Relaxed crystal structures

PtAg4 (R-3m), relaxed in r2SCAN:
{"group": "R-3m", "cell": {"a": 2.847, "c": 35.611}, "sites": [["Pt", "3a", 0, 0, 0], ["Ag", "6c", 0, 0, 0.2006], ["Ag", "6c", 0, 0, 0.399]]}

ThNiAg (Cmcm), relaxed in r2SCAN:
{"group": "Cmcm", "cell": {"a": 3.702, "b": 16.943, "c": 3.899}, "sites": [["Th", "4c", 0, 0.0982, 0.25], ["Ni", "4c", 0, 0.4513, 0.25], ["Ag", "4c", 0, 0.288, 0.25]]}

ThNiAg (P-62m), relaxed in r2SCAN:
{"group": "P-62m", "cell": {"a": 7.33, "c": 3.874}, "sites": [["Th", "3g", 0.5955, 0, 0.5], ["Ag", "3f", 0.2438, 0, 0], ["Ni", "2c", "1/3", "2/3", 0], ["Ni", "1b", 0, 0, 0.5]]}

Li4Ag4Cd3 (Immm), relaxed in r2SCAN:
{"group": "Immm", "cell": {"a": 2.964, "b": 3.995, "c": 32.212}, "sites": [["Li", "4i", 0, 0, 0.1857], ["Li", "4i", 0, 0, 0.4521], ["Ag", "4i", 0, 0, 0.0909], ["Ag", "4i", 0, 0, 0.2728], ["Cd", "2a", 0, 0, 0], ["Cd", "4i", 0, 0, 0.3623]]}

Li4Ag4Cd3 (R-3m), no spin, relaxed in r2SCAN:
{"group": "R-3m", "cell": {"a": 4.591, "c": 30.876}, "sites": [["Cd", "3a", 0, 0, 0], ["Ag", "6c", 0, 0, 0.0921], ["Cd", "6c", 0, 0, 0.1859], ["Li", "6c", 0, 0, 0.2768], ["Ag", "6c", 0, 0, 0.367], ["Li", "6c", 0, 0, 0.4525]]}

KAg3Zn2 (Cmcm), relaxed in r2SCAN:
{"group": "Cmcm", "cell": {"a": 11.213, "b": 8.756, "c": 5.323}, "sites": [["K", "4c", 0, 0.1621, 0.25], ["Ag", "4c", 0, 0.5714, 0.25], ["Ag", "8g", 0.2042, 0.7659, 0.25], ["Zn", "8e", 0.2964, 0, 0]]}

KAg3Zn2 (P6/mmm), relaxed in r2SCAN:
{"group": "P6/mmm", "cell": {"a": 5.863, "c": 4.159}, "sites": [["K", "1a", 0, 0, 0], ["Zn", "2c", "1/3", "2/3", 0], ["Ag", "3g", 0.5, 0, 0.5]]}

BaAg2As2 (I4/mmm), relaxed in PBEsol:
{"group": "I4/mmm", "cell": {"a": 4.478, "c": 11.242}, "sites": [["Ba", "2a", 0, 0, 0], ["Ag", "4d", 0, 0.5, 0.25], ["As", "4e", 0, 0, 0.3831]]}

KAg2As2 (I4/mmm), relaxed in r2SCAN:
{"group": "I4/mmm", "cell": {"a": 4.563, "c": 10.771}, "sites": [["K", "2a", 0, 0, 0], ["Ag", "4d", 0, 0.5, 0.25], ["As", "4e", 0, 0, 0.3869]]}

YNiAg (Cmcm), relaxed in r2SCAN:
{"group": "Cmcm", "cell": {"a": 3.67, "b": 16.428, "c": 3.785}, "sites": [["Y", "4c", 0, 0.1017, 0.25], ["Ni", "4c", 0, 0.4593, 0.25], ["Ag", "4c", 0, 0.292, 0.25]]}

LaAg10Al2 (C2/m), no spin, relaxed in r2SCAN:
{"group": "C2/m", "cell": {"a": 11.099, "b": 9.507, "c": 5.321, "beta": 120.69}, "sites": [["La", "2a", 0, 0, 0], ["Al", "4e", 0.25, 0.25, 0], ["Ag", "4f", 0.25, 0.25, 0.5], ["Ag", "4i", 0.3526, 0, 0.3665], ["Ag", "4g", 0, 0.3519, 0], ["Ag", "4i", 0.7806, 0, 0.2558], ["Ag", "4h", 0, 0.2186, 0.5]]}
